Relaxed structures: Fm-3m LaSe(100) on P21/c La2SiO5(010)

10 cells of LaSe(100) on 3 of La2SiO5(010), with [01-3] along [101]; the film is strained by +2.4% and −2.4% in the plane and +0.2% along its normal. The learned potential PET-MAD placed the film on the substrate, for up to three pairs of terminations. DFT then relaxed up to 6 Å on each side of the interface, with the rest of the substrate held and the rest of the film rigid, and the same atoms of each slab alone.

The strained slab of Fm-3m LaSe(100) alone (40 La and 40 Se atoms), relaxed in r2SCAN+rVV10:
80
Lattice="4.0497 8.7938 0 -16.9854 8.7938 0 0 0 22.4" pbc="T T F"
Se -1.77 5.132 6.475
Se -7.675 6.012 6.475
Se 1.549 7.771 6.475
Se -4.357 8.65 6.475
Se -10.262 9.529 6.475
Se -16.168 10.409 6.475
Se -1.039 11.288 6.475
Se -6.944 12.168 6.475
Se -12.85 13.047 6.475
Se -9.531 15.685 6.475
La -2.135 2.055 6.793
La 1.183 4.693 6.793
La -4.723 5.572 6.793
La -10.628 6.451 6.793
La -1.404 8.21 6.793
La -7.31 9.09 6.793
La -13.215 9.969 6.793
La -3.991 11.728 6.793
La -9.897 12.607 6.793
La -12.484 16.125 6.793
La -1.769 5.131 9.613
La -7.675 6.01 9.613
La 1.549 7.769 9.613
La -4.356 8.648 9.613
La -10.262 9.527 9.613
La -16.168 10.407 9.613
La -1.038 11.286 9.613
La -6.944 12.166 9.613
La -12.849 13.045 9.613
La -9.531 15.683 9.613
Se -2.135 2.053 9.725
Se 1.184 4.691 9.725
Se -4.722 5.57 9.725
Se -10.627 6.45 9.725
Se -1.403 8.209 9.725
Se -7.309 9.088 9.725
Se -13.215 9.967 9.725
Se -3.991 11.726 9.725
Se -9.896 12.605 9.725
Se -12.483 16.123 9.725
La -2.134 2.052 12.732
La 1.184 4.69 12.732
Se -1.769 5.129 12.687
La -4.721 5.569 12.732
Se -7.675 6.009 12.687
La -10.627 6.449 12.732
Se 1.549 7.767 12.687
La -1.403 8.207 12.732
Se -4.357 8.647 12.687
La -7.308 9.087 12.732
Se -10.262 9.526 12.687
La -13.214 9.966 12.732
Se -16.168 10.405 12.687
Se -1.038 11.285 12.687
La -3.99 11.725 12.732
Se -6.944 12.164 12.687
La -9.895 12.604 12.732
Se -12.849 13.044 12.687
Se -9.531 15.682 12.687
La -12.483 16.122 12.732
La -1.771 5.132 15.586
La -7.676 6.012 15.586
La 1.548 7.771 15.586
La -4.358 8.65 15.586
La -10.263 9.529 15.586
La -16.169 10.409 15.586
La -1.039 11.288 15.586
La -6.945 12.168 15.586
La -12.85 13.047 15.586
La -9.532 15.685 15.586
Se -2.135 2.056 15.886
Se 1.184 4.694 15.886
Se -4.722 5.573 15.886
Se -10.627 6.453 15.886
Se -1.404 8.211 15.886
Se -7.309 9.091 15.886
Se -13.215 9.97 15.886
Se -3.991 11.729 15.886
Se -9.896 12.608 15.886
Se -12.483 16.126 15.886
